Relaxed surfaces of Ge3Hg5Ga16As24 (Pmm2)

Miller indices refer to the conventional cell with roughly a = 12.2 Å, b = 16.3 Å, c = 5.8 Å. A slab's termination, or an adsorbate's site, needn't be the most stable one. Unless it was free, the lattice is the bulk crystal's, which may come from another functional.

A (010) slab (24 As, 16 Ga, 3 Ge and 5 Hg atoms), relaxed in r2SCAN with the first 24 atoms held:
48
Lattice="5.8231 0 0 0 12.0874 0 0 0 28.3177" pbc="T T F"
Ge 5.806 0 11.185
Ga 5.798 4.094 11.157
As 1.515 6.044 11.159
Ga 5.798 7.993 11.157
As 1.352 2.045 11.253
As 1.352 10.043 11.253
As 4.236 0 13.077
Ga 2.891 2.066 13.163
As 4.366 4.052 13.164
Ga 2.91 6.044 13.196
As 4.366 8.035 13.164
Ga 2.891 10.022 13.163
Hg 0.008 0 15.175
As 1.529 2.104 15.175
Ga 0.013 4.029 15.175
As 1.431 6.044 15.175
Ga 0.013 8.058 15.175
As 1.529 9.983 15.175
Ga 2.891 2.066 17.188
As 4.366 4.052 17.186
Ga 2.91 6.044 17.155
As 4.366 8.035 17.186
Ga 2.891 10.022 17.188
As 4.236 0 17.273
As 1.47 1.998 6.644
As 1.47 10.09 6.644
As 1.701 6.044 6.925
Ge 0.441 0 7.479
Ga 0.424 4.043 7.551
Ga 0.424 8.045 7.551
Hg 2.762 2.032 9.013
Hg 2.762 10.056 9.013
As 4.508 0 9.121
As 4.417 4.084 9.132
Ga 2.932 6.044 9.073
As 4.417 8.003 9.132
As 1.357 2.054 19.13
As 1.43 6.044 19.14
As 1.357 10.033 19.13
Ge 5.792 0 19.213
Ga 5.728 4.071 19.268
Ga 5.728 8.017 19.268
Ga 3.286 6.044 20.691
Hg 3.284 1.813 20.831
Hg 3.284 10.275 20.831
As 4.558 4.136 21.411
As 4.558 7.952 21.411
As 4.985 0 21.525

A (010) slab (24 As, 16 Ga, 3 Ge and 5 Hg atoms), relaxed in r2SCAN with the first 24 atoms held:
48
Lattice="5.8231 0 0 0 12.0874 0 0 0 28.357" pbc="T T F"
Hg 0.008 0 11.088
As 1.529 2.104 11.088
Ga 0.013 4.029 11.088
As 1.431 6.044 11.088
Ga 0.013 8.058 11.088
As 1.529 9.983 11.088
Ga 2.891 2.066 13.1
As 4.366 4.052 13.099
Ga 2.91 6.044 13.067
As 4.366 8.035 13.099
Ga 2.891 10.022 13.1
As 4.236 0 13.186
As 1.352 2.045 15.01
As 1.352 10.043 15.01
Ge 5.806 0 15.078
Ga 5.798 4.094 15.106
As 1.515 6.044 15.104
Ga 5.798 7.993 15.106
Hg 2.903 2.059 17.099
Ga 2.933 6.044 17.145
Hg 2.903 10.028 17.099
As 4.505 0 17.16
As 4.461 4.139 17.152
As 4.461 7.948 17.152
As 1.446 1.972 6.941
As 1.612 6.044 6.891
As 1.446 10.115 6.941
Ga 0.336 4.077 7.554
Ga 0.336 8.011 7.554
Ge 0.227 0 7.67
As 4.128 0 9.011
Ga 2.828 2.1 9.033
Ga 2.828 9.987 9.033
As 4.319 4.057 9.09
Ga 2.844 6.044 9.061
As 4.319 8.031 9.09
As 1.465 6.044 19.129
Ge 0.061 0 19.245
As 1.36 2.063 19.199
As 1.36 10.024 19.199
Ga 5.752 4.079 19.269
Ga 5.752 8.009 19.269
Ga 3.305 6.044 20.685
Hg 3.28 1.831 20.863
Hg 3.28 10.257 20.863
As 4.575 4.15 21.409
As 4.575 7.938 21.409
As 4.962 0 21.498

A (100) slab (24 As, 16 Ga, 3 Ge and 5 Hg atoms), relaxed in r2SCAN with the first 16 atoms held:
48
Lattice="5.8231 0 0 0 16.2102 0 0 0 24.3023" pbc="T T F"
Ga 0.004 0 11.039
As 4.461 2.041 10.989
Ga 5.798 4.087 11.034
Ga 5.798 12.123 11.034
As 4.461 14.169 10.989
As 4.366 6.094 11.076
Ga 0.013 8.105 11.099
As 4.366 10.116 11.076
As 1.529 8.105 13.024
As 1.377 0 13.085
Hg 2.903 2.094 13.069
As 1.352 4.183 13.084
Ga 2.891 6.093 13.062
Ga 2.891 10.118 13.062
As 1.352 12.027 13.084
Hg 2.903 14.116 13.069
As 4.317 2.028 6.877
As 4.266 6.075 6.914
As 4.266 10.135 6.914
As 4.317 14.182 6.877
Ga 5.492 0 7.578
Ga 5.473 4.059 7.578
Ga 5.444 8.105 7.557
Ga 5.473 12.151 7.578
Ga 3.008 2.039 8.987
Ga 2.961 6.102 9.019
Ga 2.961 10.109 9.019
Ga 3.008 14.171 8.987
As 1.582 0 9.104
As 1.552 4.064 9.105
As 1.497 8.105 9.086
As 1.552 12.146 9.105
As 4.314 6.072 15.077
As 4.314 10.138 15.077
Ge 0.172 0 15.223
As 4.524 2.004 15.157
Ge 5.818 4.114 15.159
Ge 5.818 12.096 15.159
As 4.524 14.207 15.157
Hg 0.252 8.105 15.36
Ga 2.529 6.171 16.708
Ga 2.529 10.039 16.708
Hg 2.549 2.282 16.818
Hg 2.549 13.928 16.818
As 1.406 0 17.284
As 1.091 4.322 17.321
As 1.091 11.888 17.321
As 1.554 8.105 17.691

A (101) slab (48 As, 32 Ga, 6 Ge and 10 Hg atoms), relaxed in r2SCAN with the first 32 atoms held:
96
Lattice="13.4169 0 0 0 16.2102 0 0 0 23.4756" pbc="T T F"
Ga 1.155 0 10.648
Hg 7.775 2.094 10.591
Ga 1.172 4.087 10.624
Ga 7.774 6.093 10.577
Ga 1.097 8.105 10.63
Ga 7.774 10.118 10.577
Ga 1.172 12.123 10.624
Hg 7.775 14.116 10.591
As 12.133 0 10.996
As 12.145 4.183 10.975
As 5.344 6.094 11.044
As 5.344 10.116 11.044
As 12.145 12.027 10.975
As 5.225 2.041 11.091
As 5.225 14.169 11.091
As 12.122 8.105 11.16
Ga 4.676 0 12.344
Ga 4.684 4.087 12.316
Ga 4.684 12.123 12.316
Hg 11.485 2.094 12.379
Ga 11.496 6.093 12.371
Ga 4.727 8.105 12.378
Ga 11.496 10.118 12.371
Hg 11.485 14.116 12.379
As 9.051 6.007 12.685
As 9.051 10.203 12.685
As 2.297 8.105 12.781
As 2.247 0 12.885
As 8.934 2.033 12.928
As 2.26 4.089 12.858
As 2.26 12.121 12.858
As 8.934 14.178 12.928
As 11.425 5.94 7.127
As 11.393 10.32 7.145
As 11.071 2.035 7.31
As 4.523 8.069 7.319
As 11.057 14.149 7.331
As 4.579 4.071 7.414
As 4.642 12.121 7.41
As 4.654 16.188 7.41
Ga 6.852 11.259 7.638
Ga 0.138 6.879 7.657
Ga 6.739 8.78 7.734
Ga 0.111 9.387 7.659
Hg 0.107 2.052 7.759
Hg 0.087 14.123 7.814
Ga 6.802 4.186 7.934
Ga 6.887 16.159 7.943
Ge 11.098 4.151 8.706
Hg 10.948 8.148 8.738
Ga 4.207 6.195 8.835
Ga 4.155 10.077 8.791
Ge 10.952 12.062 8.785
Ga 4.337 14.089 8.829
Ge 11.016 16.196 8.774
Ga 4.301 2.019 8.85
As 8.523 12.051 9.221
As 8.669 4.205 9.309
As 1.757 6.092 9.337
As 1.74 10.112 9.345
As 8.682 0.005 9.381
As 1.922 2.031 9.443
As 8.39 8.082 9.353
As 1.945 14.179 9.455
Ge 8.395 4.046 14.097
Ge 8.434 12.045 14.098
Ge 8.319 0.071 14.237
Ga 1.72 6.083 14.184
Ga 1.852 10.126 14.152
Ga 1.905 2.125 14.262
Hg 8.587 8.087 14.286
Ga 1.762 14.074 14.298
As 6.032 12.11 14.445
As 6 4.086 14.457
As 12.807 10.188 14.466
As 5.883 0.002 14.554
As 12.565 6.13 14.632
As 5.872 8.093 14.595
As 12.904 2.055 14.651
As 12.678 14.26 14.804
Ga 4.875 6.029 15.309
Ga 4.919 10.184 15.323
Ga 11.635 0.176 15.382
Ga 11.658 3.951 15.358
Ga 11.561 8.315 15.405
Ga 11.683 12.136 15.373
Hg 4.769 14.181 15.642
Hg 4.782 2.002 15.691
As 9.48 0.843 16.345
As 9.476 3.392 16.29
As 9.526 11.518 16.308
As 2.791 5.502 16.359
As 2.824 10.697 16.363
As 2.617 2.992 16.519
As 2.606 13.209 16.512
As 9.596 9.027 16.575

A (011) slab (48 As, 32 Ga, 6 Ge and 10 Hg atoms), relaxed in r2SCAN with the first 34 atoms held:
96
Lattice="12.0874 0 0 0 17.2243 0 0 0 25.1004" pbc="T T F"
As 0 6.202 10.998
As 4.052 6.076 11.091
As 8.035 6.076 11.091
Hg 2.059 10.335 11.067
Hg 10.028 10.335 11.067
Ga 6.044 10.368 11.11
As 2.045 16.767 11.729
As 10.043 16.767 11.729
Hg 0 3.688 11.79
Ga 4.029 3.686 11.794
Ga 8.058 3.686 11.794
As 6.044 16.623 11.851
Ga 6.044 14.223 12.495
Hg 2.059 14.276 12.482
Hg 10.028 14.276 12.482
As 0 9.851 12.595
As 4.139 9.858 12.55
As 7.948 9.858 12.55
As 6.044 3.207 13.129
Ge 0 7.452 13.115
Ga 4.094 7.48 13.117
Ga 7.993 7.48 13.117
As 2.104 3.174 13.221
As 9.983 3.174 13.221
Ga 2.066 0.819 13.823
Ga 10.022 0.819 13.823
Ga 6.044 0.844 13.851
As 4.139 13.7 13.93
As 7.948 13.7 13.93
As 0 13.677 13.969
As 2.045 6.925 14.381
As 10.043 6.925 14.381
Ga 4.089 11.317 14.527
Ga 7.998 11.317 14.527
As 3.317 11.931 7.043
As 0.806 11.877 7.119
As 2.73 5.07 7.626
As 5.283 5.188 7.621
As 10.37 5.249 7.61
Ga 3.997 9.959 8.224
Ge 0.183 9.842 8.307
Ga 8.117 10.751 8.284
As 7.299 15.642 8.284
As 4.762 15.653 8.288
As 0.132 15.754 8.281
As 10.066 8.984 8.69
Ga 2.16 3.05 8.805
Ga 5.932 3.238 8.848
Ga 10.068 3.251 8.774
As 2.109 8.642 8.929
As 6.137 9.045 9.006
Ga 4.037 13.387 9.025
Ge 0.166 13.465 9.044
Ga 7.973 13.477 9.259
As 0.026 2.148 9.533
Ga 10.05 6.549 9.609
As 8.016 2.266 9.721
Ga 2.084 6.299 9.693
Ga 5.979 6.538 9.654
As 4.083 2.077 9.882
As 10.155 12.862 10.236
Ge 0.017 17.003 10.33
Ga 7.956 16.969 10.315
As 2.073 12.864 10.409
Ga 4.127 16.843 10.35
As 5.978 12.721 10.511
As 6.032 6.946 14.445
Ge 0.046 11.222 14.629
As 0.009 0.171 15.012
As 4.054 0.186 15.141
Ga 6.012 4.605 15.14
Ga 1.925 4.618 15.189
Ga 10.101 4.65 15.185
As 8.018 0.446 15.265
As 2.087 10.543 15.902
As 10.024 10.626 15.887
Ga 8.078 15.274 15.898
As 6.082 10.528 15.959
Ga 4.037 15.038 16.036
Ge 12.081 15.147 15.983
Ga 3.973 2.252 16.243
Hg 3.351 8.048 16.521
Hg 11.897 2.145 16.611
As 7.995 4.51 16.603
Hg 9.298 8.192 16.645
As 4.009 4.481 16.715
As 12.073 4.634 16.726
Ga 5.921 7.838 16.739
Ga 6.126 12.661 16.911
Ga 9.05 2.087 17.16
Hg 2.02 12.684 17.184
Hg 10.039 12.758 17.206
As 6.096 14.88 17.518
As 1.985 15.164 17.494
As 10.082 15.235 17.456
As 7.75 6.621 17.98
